Relaxed crystal structures

Rb2Pt3Se4 (Fmmm), relaxed in r2SCAN+rVV10:
{"group": "Fmmm", "cell": {"a": 6.509, "b": 11.343, "c": 13.006}, "sites": [["Rb", "8i", 0, 0, 0.3568], ["Pt", "4a", 0, 0, 0], ["Pt", "8e", 0.25, 0.25, 0], ["Se", "16m", 0, 0.166, 0.1226]]}

RbBSe3 (P21/c), relaxed in r2SCAN+rVV10:
{"group": "P2_1/c", "cell": {"a": 7.21, "b": 12.313, "c": 6.169, "beta": 105.14}, "sites": [["Rb", "4e", 0.2436, 0.9236, 0.2946], ["B", "4e", 0.8016, 0.7705, 0.3212], ["Se", "4e", 0.9646, 0.8079, 0.6368], ["Se", "4e", 0.5571, 0.6805, 0.3232], ["Se", "4e", 0.703, 0.9127, 0.1617]]}

RbTlSe (P21/m), relaxed in r2SCAN+rVV10:
{"group": "P2_1/m", "cell": {"a": 6.683, "b": 4.587, "c": 7.952, "beta": 115.74}, "sites": [["Rb", "2e", 0.6835, 0.25, 0.3882], ["Tl", "2e", 0.191, 0.25, 0.9262], ["Se", "2e", 0.1214, 0.25, 0.2641]]}

RbAsSe2 (Cc), relaxed in r2SCAN+rVV10:
{"group": "Cc", "cell": {"a": 8.022, "b": 10.765, "c": 6.731, "beta": 113.18}, "sites": [["Rb", "4a", 0.985, 0.1614, 0.235], ["As", "4a", -0.0847, 0.5427, 0.3672], ["Se", "4a", 0.1429, 0.4669, 0.2473], ["Se", "4a", 0.7192, 0.3777, 0.3364]]}

RbAsSe2 (P21/c), relaxed in r2SCAN+rVV10:
{"group": "P2_1/c", "cell": {"a": 8.4, "b": 10.635, "c": 6.794, "beta": 116.48}, "sites": [["Rb", "4e", 0.2387, 0.9085, 0.7117], ["As", "4e", 0.6834, 0.8033, 0.7866], ["Se", "4e", 0.9027, 0.7062, 0.6942], ["Se", "4e", 0.4901, 0.6429, 0.7827]]}

RbAsSe2 (P-1), relaxed in r2SCAN+rVV10:
{"group": "P-1", "cell": {"a": 6.734, "b": 13.424, "c": 6.862, "alpha": 64.88, "beta": 97.83, "gamma": 71.94}, "sites": [["Rb", "2i", 0.8045, 0.5397, 0.7197], ["Rb", "2i", 0.6335, 0.0748, 0.6627], ["As", "2i", 1.0676, 0.7938, 0.8126], ["As", "2i", 1.0069, 0.7338, 0.3561], ["Se", "2i", 0.2758, 0.6326, 0.7493], ["Se", "2i", 0.3178, 0.7003, 0.2089], ["Se", "2i", 0.7647, 0.7538, 0.8917], ["Se", "2i", 0.8543, 0.9343, 0.2584]]}

RbAsSe2 (P-1), relaxed in r2SCAN+rVV10:
{"group": "P-1", "cell": {"a": 6.796, "b": 8.042, "c": 10.36, "alpha": 84.2, "beta": 82.07, "gamma": 68.9}, "sites": [["Rb", "2i", 0.058, 0.2107, 0.0839], ["Rb", "2i", 0.3871, 0.2599, 0.421], ["As", "2i", 0.0636, 0.6992, 0.3146], ["As", "2i", 0.4171, 0.3119, 0.8062], ["Se", "2i", 0.2325, 0.0698, 0.7691], ["Se", "2i", 0.2337, 0.5405, 0.6643], ["Se", "2i", 0.281, 0.8899, 0.324], ["Se", "2i", 0.2864, 0.5389, 0.1367]]}

RbAsSe2 (Pbcm), relaxed in r2SCAN+rVV10:
{"group": "Pbcm", "cell": {"a": 6.333, "b": 11.449, "c": 6.859}, "sites": [["Rb", "4d", 0.1572, 0.0274, 0.25], ["As", "4d", 0.4588, 0.7327, 0.25], ["Se", "4c", 0.8173, 0.25, 0], ["Se", "4d", 0.3513, 0.4046, 0.25]]}

Rb2TeSe2 (Cmc21), relaxed in r2SCAN+rVV10:
{"group": "Cmc2_1", "cell": {"a": 7.918, "b": 10.927, "c": 7.972}, "sites": [["Rb", "4a", 0, 0.4233, 0.168], ["Rb", "4a", 0, 0.1004, 0.368], ["Te", "4a", 0, 0.221, 0.8098], ["Se", "8b", 0.2456, 0.1609, 0.0066]]}
